Relaxed structures from a DFT study of interstitial H near the interface of amorphous HfO2 on amorphous InGaZn4O7

They can include metastable forms and reference structures, such as a clean host or a free molecule. Learned potentials proposed many of the starting structures, and made any amorphous part.

A periodic cell (Ga11HHf40In11O157Zn44, charge +1), relaxed in r2SCAN:
264
Lattice="11 0 0 0 11 0 0 0 26.5684" pbc="T T T"
O 4.403 8.626 0.097
H 3.156 10.75 0.222
O 10.948 7.123 0.548
O 2.933 6.515 0.649
In 1.54 2.495 0.856
O 6.816 8.974 0.902
O 9.777 9.505 0.902
Zn 7.359 7.093 1.122
Zn 0.218 10.792 1.052
O 6.177 5.547 1.326
Zn 5.91 1.786 1.442
O 2.025 10.08 1.417
O 1.328 4.466 1.455
Zn 2.917 8.398 1.467
O 5.165 10.966 1.523
In 8.051 10.515 1.6
O 10.909 1.58 2.02
Zn 4.435 6.047 1.96
Zn 10.176 7.924 2.191
O 7.834 1.449 2.307
Zn 3.401 0.107 2.393
O 2.667 1.894 2.518
Zn 5.6 9.141 2.526
O 5.441 3.23 2.608
O 8.932 4.137 2.675
Zn 6.955 4.369 2.703
Ga 9.335 2.372 2.764
O 8.434 7.263 2.781
O 4.268 7.831 2.868
Zn 1.486 5.186 3.203
O 3.471 5.451 3.594
O 0.14 6.53 3.634
O 7.09 9.972 3.577
Zn 1.003 1.888 3.74
In 3.781 3.265 3.774
O 10.293 9.193 3.912
In 9.063 5.728 4.126
O 4.065 10.566 4.128
Zn 5.871 0.264 4.417
O 1.751 3.568 4.444
O 10.001 1.895 4.507
Zn 8.255 8.736 4.506
O 7.118 4.893 4.626
Ga 3.637 7.059 4.621
O 2.217 8.382 4.555
Zn 10.187 10.957 4.735
Ga 0.433 7.968 4.767
O 5.067 2.072 5.045
O 1.307 0.312 5.099
Ga 2.756 10.032 5.235
Zn 6.414 3.37 5.486
O 8.304 7.214 5.673
O 5.09 7.403 5.694
Zn 1.078 4.725 5.923
O 10.082 4.983 5.858
Zn 9.6 3.089 6.108
Zn 6.553 6.154 6.101
O 8.923 10.389 6.098
O 2.427 6.125 6.246
O 6.054 10.856 6.399
O 0.126 7.948 6.572
Ga 1.21 1.37 6.654
O 7.812 2.429 6.73
Zn 5.403 8.994 6.746
Zn 4.71 1.31 6.778
O 0.501 3.023 6.92
O 5.37 4.513 6.871
O 3.323 9.469 6.923
Ga 7.736 0.513 6.951
In 9.489 6.593 7.332
O 2.882 1.119 7.393
Zn 10.245 9.579 7.383
Zn 3.736 5.316 7.484
Zn 2.021 7.685 7.562
O 0.092 0.343 7.701
O 7.646 5.543 7.961
O 6.373 8.356 8.349
In 6.603 3.67 8.42
O 5.256 2.031 8.508
Ga 2.69 10.474 8.487
Zn 0.671 3.9 8.723
O 10.713 5.583 8.722
O 7.734 0.287 8.76
O 3.51 6.92 8.844
O 9.424 8.407 8.751
O 1.45 9.128 8.824
O 2.635 4.165 8.875
Zn 3.343 2.377 9.211
Ga 0.254 0.947 9.447
Zn 4.66 8.376 9.454
Zn 5.768 0.568 9.645
In 6.756 6.48 9.599
O 4.219 10.268 9.606
O 2.061 0.803 9.828
O 10.698 2.622 9.816
In 7.731 9.363 9.804
O 5.368 4.911 10.022
In 10.964 8.966 10.325
Zn 8.298 1.367 10.434
O 7.386 3.13 10.402
In 3.312 5.527 10.446
O 10.123 10.906 10.4
Ga 10.306 5.931 10.457
O 8.453 6.138 10.862
O 6.076 8.017 10.857
O 4.095 2.112 11.04
O 6.928 0 11.105
O 0.57 7.123 11.052
Zn 5.593 3.37 11.361
In 3.34 0.004 11.534
O 8.966 8.889 11.504
Zn 8.434 4.283 11.619
O 10.431 4.567 11.715
Zn 10.781 2.643 11.778
O 1.596 9.808 11.913
O 2.301 4.606 12.065
O 3.73 6.909 12.086
Zn 2.083 7.968 12.153
O 9.097 1.614 12.302
Zn 9.43 10.644 12.27
Zn 2.752 2.68 12.394
Zn 8.312 7.4 12.525
Ga 5.18 7.972 12.572
O 4.729 9.765 12.586
O 1.028 1.827 12.975
Zn 6.401 10.794 12.955
Zn 0.58 5.454 13.057
O 5.143 4.025 13.16
O 6.568 7.052 13.405
O 3.711 0.961 13.46
O 8.176 4.113 13.54
Zn 3.483 5.13 13.611
Zn 1.052 10.881 13.688
O 6.54 1.63 13.788
O 9.558 6.667 13.847
O 1.398 7.126 13.751
Ga 8.271 2.28 13.865
Zn 6.478 5.113 13.942
O 10.221 9.981 13.906
Zn 10.746 8.12 14.317
O 7.181 9.61 14.307
O 2.95 3.227 14.392
O 10.936 4.264 14.613
Zn 4.087 10.281 14.594
Hf 4.804 2.255 14.676
O 4.536 8.223 14.703
O 2.189 9.749 14.866
Hf 1.14 2.696 14.989
O 9.312 1.529 15.186
Hf 9.265 5.249 15.282
O 3.102 5.772 15.435
Hf 2.592 7.733 15.376
Hf 8.77 10.311 15.414
Hf 6.533 7.861 15.518
O 0.968 0.867 15.628
O 7.248 5.899 15.586
O 4.767 0.701 16.015
O 5.087 3.783 16.043
O 0.653 7.942 16.128
O 8.487 8.334 16.118
O 8.169 3.758 16.198
O 7.555 0.449 16.587
O 10.256 9.985 16.71
O 1.842 3.317 16.82
Hf 1.318 10.257 16.864
O 5.369 6.569 17.001
O 5.886 9.105 17.023
Hf 3.374 4.666 17.121
O 9.774 5.993 17.059
O 2.925 8.773 17.142
Hf 8.737 2.09 17.202
Hf 6.59 4.726 17.34
Hf 10.152 7.963 17.486
Hf 5.831 0.071 17.663
O 10.24 3.501 18.043
O 1.921 0.674 18.112
Hf 4.471 7.938 18.161
O 10.122 1.029 18.326
O 7.239 2.858 18.316
O 2.956 6.248 18.357
Hf 0.897 2.294 18.512
O 4.882 4.297 18.492
O 0.482 9.241 18.643
O 7.673 5.846 18.725
O 8.793 8.636 18.933
O 4.69 9.896 18.975
O 7.424 0.247 19.057
Hf 9.562 5.101 19.147
O 5.095 1.508 19.222
O 2.285 3.81 19.234
O 0.157 6.643 19.179
Hf 9.293 10.604 19.556
O 5.58 7.388 19.822
Hf 4.18 3.268 20.074
Hf 1.773 5.669 20.071
Hf 7.628 7.625 20.233
Hf 7.171 1.988 20.3
O 8.609 3.619 20.382
O 0.581 2.02 20.524
Hf 1.1 8.888 20.458
Hf 4.363 -0.001 20.575
O 2.651 7.547 20.72
O 2.394 10.396 20.65
O 10.884 4.651 20.766
O 8.929 1.109 20.869
O 8.915 6.356 20.941
O 10.797 10.367 21.019
O 5.882 3.421 21.123
O 3.338 1.73 21.158
O 3.532 4.984 21.23
O 8.293 9.494 21.287
O 6.134 0.537 21.494
Hf 9.947 2.739 21.571
Hf 4.665 7.325 21.668
Hf 1.594 0.851 21.87
O 4.725 9.404 21.85
O 10.923 7.9 22.003
O 6.696 7.906 22.131
O 1.355 5.837 22.342
Hf 10.155 5.875 22.458
Hf 6.625 9.954 22.639
O 7.851 2.532 22.708
O 5.705 5.855 22.689
Hf 9.875 9.841 22.829
O 1.7 3.067 22.939
O 1.399 9.669 22.929
O 10.861 1.106 23.039
Hf 6.514 4.048 22.984
Hf 2.858 4.577 23.136
O 10.271 3.912 23.231
O 3.559 7.317 23.37
Hf 1.52 7.629 23.408
O 8.241 5.448 23.46
O 8.254 10.866 23.55
O 4.578 3.458 23.642
O 2.611 0.786 23.712
O 8.83 8.223 23.757
Hf 7.081 7.054 24.095
O 5.644 0.606 24.381
Hf 0.404 2.518 24.549
O 10.95 6.735 24.476
O 6.101 8.903 24.482
Hf 7.727 1.479 24.646
Hf 4.055 1.909 24.849
O 2.425 5.669 24.832
O 10.674 9.722 24.774
Zn 9.047 4.174 24.935
Hf 1.676 10.401 24.855
O 7.1 3.547 24.994
O 9.472 2.114 25.184
O 2.114 8.457 25.217
O 5.57 6.128 25.284
O 2.319 2.915 25.521
Hf 3.88 7.164 25.458
Hf 9.829 8.083 25.64
O 10.892 4.164 25.761
O 8.178 6.978 25.909
O 3.544 10.985 25.912
O 0.815 0.891 26.015
Hf 5.63 10.153 26.075
O 7.321 0.367 26.335
Zn 5.862 4.394 26.3
O 5.005 2.615 26.446
Hf 1.074 5.647 26.41

A periodic cell (Ga11HHf40In11O157Zn44, net moment 1 μB), relaxed in r2SCAN:
264
Lattice="11 0 0 0 11 0 0 0 26.5684" pbc="T T T"
O 4.4 8.592 0.072
O 10.925 7.084 0.539
H 4.256 0.444 0.743
O 2.947 6.45 0.653
In 1.465 2.486 0.861
O 9.704 9.476 0.855
O 6.678 9.034 0.993
Zn 7.319 7.132 1.102
Zn 0.141 10.77 1.053
O 6.151 5.571 1.289
O 4.91 0.181 1.435
Zn 5.973 1.903 1.422
Zn 2.904 8.353 1.426
O 1.285 4.456 1.474
O 1.837 9.912 1.511
In 8.015 10.509 1.592
O 10.814 1.567 2.008
Zn 4.393 5.956 1.988
Zn 10.142 7.907 2.177
O 7.757 1.449 2.296
O 2.578 1.834 2.529
Zn 3.115 10.962 2.479
O 5.343 3.306 2.567
O 8.861 4.143 2.672
Zn 6.886 4.42 2.711
Zn 5.641 8.935 2.699
Ga 9.264 2.381 2.77
O 8.377 7.283 2.764
O 4.21 7.767 2.875
Zn 1.425 5.183 3.218
O 3.412 5.413 3.618
O 0.083 6.541 3.623
O 7.02 9.986 3.585
Zn 0.916 1.891 3.739
In 3.704 3.22 3.769
O 10.24 9.199 3.901
In 9.008 5.75 4.125
O 4.025 10.512 4.108
Zn 5.802 0.276 4.431
O 1.676 3.554 4.443
O 9.934 1.894 4.506
O 7.064 4.911 4.626
O 2.179 8.367 4.575
Zn 8.245 8.804 4.578
Ga 3.57 7.01 4.66
Zn 10.171 10.96 4.741
Ga 0.388 7.978 4.757
O 5.028 2.069 5.03
O 1.274 0.299 5.101
Ga 2.726 10.009 5.261
Zn 6.369 3.381 5.493
O 8.266 7.227 5.676
O 5.062 7.411 5.669
Zn 1.037 4.723 5.925
O 10.04 4.991 5.853
Zn 9.559 3.098 6.113
Zn 6.515 6.163 6.118
O 8.88 10.368 6.084
O 2.405 6.117 6.247
O 6.011 10.854 6.404
O 0.095 7.948 6.568
Ga 1.181 1.374 6.65
O 7.772 2.428 6.726
Zn 4.68 1.327 6.785
Zn 5.372 8.984 6.752
Ga 7.7 0.513 6.941
O 0.462 3.025 6.925
O 5.34 4.513 6.881
O 3.3 9.453 6.943
In 9.461 6.595 7.334
O 2.851 1.107 7.388
Zn 10.225 9.578 7.388
Zn 3.7 5.297 7.501
Zn 1.986 7.682 7.57
O 0.048 0.352 7.693
O 7.625 5.545 7.962
In 6.59 3.664 8.421
O 6.348 8.349 8.35
O 5.224 2.032 8.518
Ga 2.668 10.472 8.497
Zn 0.638 3.901 8.724
O 10.698 5.594 8.733
O 7.713 0.285 8.752
O 9.405 8.407 8.756
O 1.415 9.134 8.827
O 2.604 4.16 8.886
O 3.47 6.919 8.851
Zn 3.318 2.376 9.223
Ga 0.229 0.948 9.44
Zn 4.637 8.368 9.449
Zn 5.755 0.554 9.628
In 6.738 6.469 9.611
O 4.197 10.264 9.617
O 2.036 0.805 9.832
O 10.665 2.62 9.82
In 7.711 9.357 9.801
O 5.339 4.91 10.035
In 10.94 8.959 10.332
Zn 8.281 1.377 10.424
O 7.371 3.137 10.418
O 10.104 10.902 10.397
In 3.285 5.527 10.454
Ga 10.29 5.931 10.469
O 8.437 6.138 10.884
O 6.052 8.014 10.861
O 6.916 0.003 11.101
O 4.072 2.115 11.055
O 0.551 7.123 11.083
Zn 5.576 3.372 11.364
In 3.334 0.006 11.54
O 8.943 8.883 11.51
Zn 8.421 4.283 11.64
O 10.419 4.569 11.732
Zn 10.771 2.643 11.777
O 1.592 9.812 11.931
O 2.281 4.613 12.086
O 3.717 6.897 12.118
Zn 2.075 7.971 12.172
O 9.085 1.619 12.304
Zn 9.403 10.649 12.251
Zn 2.74 2.691 12.4
Zn 8.303 7.395 12.545
Ga 5.173 7.965 12.569
O 4.714 9.755 12.602
Zn 6.385 10.795 12.945
O 1.019 1.839 12.981
Zn 0.577 5.464 13.064
O 5.146 4.023 13.174
O 6.548 7.039 13.422
O 3.709 0.956 13.474
O 8.188 4.122 13.573
Zn 3.494 5.149 13.607
Zn 1.05 10.882 13.688
O 6.544 1.627 13.793
O 1.391 7.138 13.78
Ga 8.273 2.289 13.87
O 9.549 6.679 13.884
O 10.212 9.992 13.881
Zn 6.485 5.099 13.974
Zn 10.745 8.14 14.317
O 7.163 9.597 14.286
O 2.956 3.231 14.401
O 10.943 4.287 14.64
Zn 4.082 10.276 14.605
Hf 4.807 2.252 14.676
O 4.517 8.223 14.739
O 2.184 9.747 14.89
Hf 1.141 2.708 14.985
O 9.321 1.543 15.189
Hf 9.284 5.266 15.332
O 3.113 5.774 15.439
Hf 2.579 7.73 15.414
Hf 8.744 10.34 15.366
Hf 6.512 7.853 15.52
O 0.977 0.877 15.618
O 7.267 5.903 15.613
O 4.764 0.702 16.024
O 5.117 3.779 16.045
O 8.471 8.355 16.109
O 8.205 3.769 16.241
O 0.641 7.965 16.153
O 7.529 0.481 16.53
O 10.236 10.016 16.634
O 1.848 3.322 16.816
Hf 1.304 10.282 16.861
O 5.383 6.566 17.016
O 5.88 9.106 17.008
Hf 3.401 4.643 17.111
O 9.815 6.027 17.123
Hf 8.738 2.069 17.224
O 2.894 8.772 17.196
Hf 6.608 4.724 17.372
Hf 10.09 8.035 17.451
Hf 5.847 0.074 17.654
O 1.956 0.686 18.092
O 10.261 3.516 18.071
Hf 4.471 7.926 18.178
O 10.167 1.036 18.296
O 7.256 2.876 18.339
O 2.978 6.222 18.325
Hf 0.924 2.298 18.507
O 4.897 4.273 18.504
O 0.323 9.382 18.645
O 7.693 5.834 18.76
O 8.747 8.656 18.915
O 7.513 0.295 18.988
O 4.737 9.873 18.966
O 5.093 1.484 19.2
O 2.325 3.783 19.232
Hf 9.584 5.105 19.184
O 0.286 6.819 19.32
Hf 9.371 10.597 19.553
O 5.62 7.397 19.82
Hf 4.199 3.218 20.079
Hf 1.85 5.656 20.08
Hf 7.222 1.983 20.302
Hf 7.657 7.636 20.256
O 8.654 3.632 20.395
Hf 1.071 8.754 20.365
O 0.643 1.979 20.515
O 2.748 7.553 20.637
O 2.401 10.293 20.57
Hf 4.359 10.956 20.554
O 10.954 4.65 20.735
O 8.993 1.11 20.843
O 8.988 6.385 20.948
O 10.885 10.327 21.047
O 5.905 3.393 21.113
O 3.344 1.655 21.188
O 3.586 4.992 21.193
O 8.354 9.509 21.28
O 6.176 0.503 21.406
Hf 10.029 2.724 21.561
Hf 4.693 7.35 21.658
Hf 1.593 0.703 21.837
O 4.724 9.42 21.883
O 10.972 7.962 22.049
O 6.721 7.956 22.128
O 1.406 5.906 22.315
Hf 10.225 5.874 22.474
O 5.776 5.86 22.619
Hf 6.639 10.013 22.649
O 7.858 2.5 22.686
Hf 9.903 9.841 22.835
O 10.852 1.125 22.95
O 1.746 3.209 22.958
Hf 6.552 4.04 22.971
O 1.631 9.699 23.011
Hf 2.949 4.653 23.13
O 10.313 3.911 23.204
O 3.579 7.242 23.364
Hf 1.549 7.683 23.447
O 8.292 5.449 23.461
O 4.632 3.473 23.624
O 8.296 10.846 23.57
O 8.871 8.212 23.74
O 2.39 0.953 23.786
Hf 7.126 7.048 24.051
O 5.735 0.579 24.217
Hf 0.544 2.437 24.494
O 10.969 6.694 24.468
O 6.11 8.882 24.459
Hf 7.759 1.477 24.644
O 10.781 9.661 24.741
Hf 4.074 1.875 24.822
Zn 9.146 4.096 24.897
O 2.452 5.628 24.859
O 7.188 3.549 24.981
Hf 1.842 10.398 24.999
O 9.549 2.053 25.114
O 5.608 6.095 25.217
O 2.144 8.38 25.277
Hf 3.9 7.097 25.469
O 2.4 2.866 25.596
Hf 9.857 8.078 25.626
O 10.986 4.073 25.74
O 3.693 0.01 25.771
O 8.141 7.079 25.91
Hf 5.608 10.102 25.977
O 0.829 0.842 26.057
O 7.261 0.355 26.328
Zn 5.915 4.399 26.256
O 5.11 2.594 26.362
Hf 1.083 5.618 26.408

A periodic cell (Ga11HHf40In11O157Zn44, net moment 1 μB), relaxed in r2SCAN:
264
Lattice="11 0 0 0 11 0 0 0 26.5684" pbc="T T T"
O 4.401 8.621 0.086
H 3.152 10.745 0.218
O 10.943 7.116 0.536
O 2.933 6.508 0.644
In 1.545 2.488 0.861
O 6.811 8.973 0.904
O 9.78 9.498 0.885
Zn 7.358 7.093 1.125
Zn 0.218 10.79 1.059
O 6.177 5.546 1.314
O 2.032 10.079 1.394
Zn 5.904 1.787 1.459
O 1.324 4.461 1.45
Zn 2.928 8.395 1.481
O 5.165 10.966 1.51
In 8.056 10.508 1.603
O 10.909 1.577 2.009
Zn 4.438 6.035 1.968
Zn 10.178 7.92 2.192
O 7.831 1.453 2.281
Zn 3.404 0.105 2.394
O 2.67 1.888 2.518
Zn 5.605 9.138 2.548
O 5.425 3.245 2.592
O 8.929 4.14 2.659
Zn 6.951 4.366 2.701
Ga 9.331 2.375 2.756
O 8.433 7.262 2.77
O 4.273 7.823 2.861
Zn 1.479 5.184 3.204
O 3.466 5.447 3.588
O 0.137 6.537 3.617
O 7.096 9.978 3.575
Zn 0.999 1.885 3.742
In 3.78 3.264 3.79
O 10.296 9.195 3.898
In 9.061 5.73 4.121
O 4.079 10.549 4.118
Zn 5.879 0.27 4.424
O 1.739 3.57 4.434
O 9.995 1.896 4.496
O 2.22 8.382 4.537
Zn 8.263 8.756 4.53
O 7.116 4.894 4.617
Ga 3.629 7.044 4.633
Zn 10.193 10.959 4.73
Ga 0.435 7.97 4.759
O 5.077 2.069 5.041
O 1.311 0.309 5.093
Ga 2.762 10.027 5.23
Zn 6.427 3.368 5.493
O 8.308 7.214 5.668
O 5.098 7.404 5.679
Zn 1.082 4.725 5.92
O 10.087 4.986 5.851
Zn 9.606 3.089 6.105
Zn 6.555 6.152 6.1
O 8.925 10.373 6.088
O 2.442 6.127 6.232
O 6.056 10.852 6.403
Ga 1.216 1.369 6.65
O 0.137 7.946 6.567
O 7.821 2.424 6.73
Zn 5.408 8.989 6.737
Zn 4.717 1.317 6.781
Ga 7.744 0.509 6.943
O 0.506 3.023 6.918
O 5.377 4.511 6.873
O 3.322 9.457 6.92
In 9.496 6.59 7.327
O 2.887 1.111 7.391
Zn 10.256 9.575 7.377
Zn 3.737 5.305 7.483
Zn 2.028 7.687 7.557
O 0.091 0.345 7.697
O 7.659 5.539 7.955
O 6.378 8.351 8.343
In 6.622 3.659 8.416
O 5.256 2.029 8.518
Ga 2.696 10.471 8.484
Zn 0.672 3.899 8.718
O 10.723 5.587 8.728
O 7.742 0.282 8.756
O 3.506 6.917 8.842
O 9.436 8.408 8.752
O 1.455 9.127 8.829
O 2.637 4.162 8.876
Zn 3.347 2.375 9.213
Ga 0.257 0.948 9.442
Zn 4.662 8.373 9.433
Zn 5.782 0.55 9.626
In 6.755 6.471 9.59
O 4.223 10.265 9.609
O 2.064 0.802 9.829
O 10.698 2.622 9.819
In 7.738 9.355 9.796
O 5.366 4.909 10.036
In 10.965 8.964 10.321
Zn 8.304 1.367 10.427
O 7.389 3.127 10.416
In 3.31 5.524 10.445
O 10.132 10.909 10.408
Ga 10.307 5.93 10.459
O 8.453 6.141 10.868
O 6.072 8.014 10.851
O 4.082 2.118 11.056
O 0.566 7.124 11.07
O 6.937 10.998 11.105
Zn 5.59 3.368 11.358
In 3.349 0.009 11.531
O 8.967 8.889 11.509
Zn 8.433 4.284 11.621
O 10.428 4.568 11.725
Zn 10.78 2.642 11.776
O 1.606 9.813 11.929
O 2.291 4.614 12.076
O 3.731 6.897 12.116
Zn 2.086 7.968 12.153
O 9.099 1.614 12.309
Zn 9.426 10.644 12.266
Zn 2.742 2.69 12.395
Zn 8.309 7.397 12.519
Ga 5.186 7.973 12.549
O 4.73 9.763 12.597
Zn 6.404 10.794 12.95
O 1.023 1.833 12.988
Zn 0.591 5.459 13.053
O 5.146 4.022 13.171
O 6.561 7.062 13.412
O 3.71 0.96 13.476
O 8.18 4.118 13.552
Zn 3.493 5.146 13.605
Zn 1.056 10.883 13.682
O 6.54 1.628 13.796
O 1.393 7.14 13.76
Ga 8.269 2.283 13.862
Zn 6.48 5.12 13.939
O 9.547 6.678 13.858
O 10.219 9.991 13.912
Zn 10.742 8.129 14.312
O 7.172 9.615 14.318
O 2.95 3.234 14.398
O 10.94 4.276 14.625
Zn 4.088 10.284 14.598
Hf 4.802 2.259 14.675
O 4.528 8.237 14.736
O 2.183 9.764 14.884
Hf 1.14 2.704 14.99
O 9.304 1.538 15.193
Hf 9.263 5.254 15.282
O 3.1 5.782 15.438
Hf 2.587 7.742 15.382
Hf 8.764 10.32 15.414
Hf 6.526 7.867 15.518
O 0.957 0.882 15.646
O 7.243 5.905 15.59
O 4.769 0.71 16.028
O 5.086 3.787 16.051
O 0.646 7.957 16.134
O 8.482 8.341 16.122
O 8.168 3.768 16.211
O 7.553 0.455 16.593
O 10.243 9.995 16.717
O 1.846 3.324 16.826
Hf 1.307 10.264 16.868
O 5.364 6.568 17.008
O 5.887 9.106 17.033
Hf 3.378 4.671 17.117
O 9.771 5.998 17.064
Hf 8.735 2.095 17.205
O 2.912 8.774 17.159
Hf 6.587 4.729 17.342
Hf 10.139 7.971 17.483
Hf 5.83 0.074 17.667
O 10.242 3.507 18.044
O 1.921 0.675 18.12
Hf 4.466 7.941 18.163
O 10.121 1.036 18.33
O 7.235 2.857 18.321
O 2.954 6.246 18.361
Hf 0.898 2.297 18.51
O 4.88 4.3 18.498
O 0.459 9.255 18.65
O 7.671 5.848 18.73
O 8.782 8.637 18.933
O 4.687 9.898 18.979
O 7.425 0.247 19.062
Hf 9.562 5.106 19.148
O 5.093 1.508 19.226
O 2.281 3.807 19.243
O 0.158 6.651 19.185
Hf 9.296 10.603 19.554
O 5.576 7.39 19.822
Hf 4.179 3.267 20.075
Hf 1.772 5.668 20.072
Hf 7.624 7.625 20.234
Hf 7.171 1.987 20.305
O 8.609 3.62 20.38
O 0.582 2.02 20.523
Hf 1.095 8.883 20.456
O 2.391 10.392 20.647
Hf 4.359 10.998 20.579
O 2.65 7.548 20.719
O 10.883 4.651 20.763
O 8.932 1.108 20.868
O 8.914 6.358 20.943
O 10.799 10.368 21.021
O 5.88 3.419 21.124
O 3.335 1.728 21.16
O 3.533 4.986 21.23
O 8.293 9.492 21.286
O 6.132 0.536 21.495
Hf 9.948 2.739 21.569
Hf 4.662 7.322 21.668
Hf 1.59 0.845 21.868
O 4.72 9.403 21.854
O 10.921 7.901 21.998
O 6.692 7.908 22.13
O 1.353 5.836 22.338
Hf 10.153 5.875 22.462
Hf 6.623 9.953 22.643
O 7.848 2.531 22.701
O 5.708 5.852 22.678
Hf 9.871 9.839 22.827
O 1.698 3.068 22.941
O 1.404 9.666 22.926
O 10.859 1.108 23.034
Hf 6.513 4.046 22.986
Hf 2.857 4.577 23.137
O 10.268 3.913 23.226
O 3.556 7.305 23.368
Hf 1.517 7.628 23.406
O 8.239 5.447 23.46
O 8.254 10.87 23.542
O 4.576 3.457 23.641
O 2.607 0.783 23.709
O 8.825 8.225 23.753
Hf 7.077 7.054 24.096
O 5.645 0.602 24.374
O 10.941 6.735 24.462
O 6.103 8.902 24.479
Hf 7.724 1.474 24.649
Hf 0.406 2.513 24.551
Hf 4.056 1.904 24.849
O 2.417 5.663 24.829
O 10.675 9.716 24.765
Zn 9.048 4.171 24.933
Hf 1.677 10.397 24.855
O 7.102 3.543 24.992
O 9.471 2.113 25.177
O 2.112 8.45 25.212
O 5.566 6.12 25.272
O 2.322 2.909 25.523
Hf 3.875 7.156 25.461
Hf 9.825 8.084 25.641
O 10.892 4.162 25.751
O 8.172 6.98 25.903
O 3.543 10.982 25.907
O 0.81 0.887 26.003
Hf 5.632 10.149 26.083
O 7.337 0.345 26.319
Zn 5.865 4.387 26.305
O 5.014 2.603 26.437
Hf 1.074 5.641 26.414
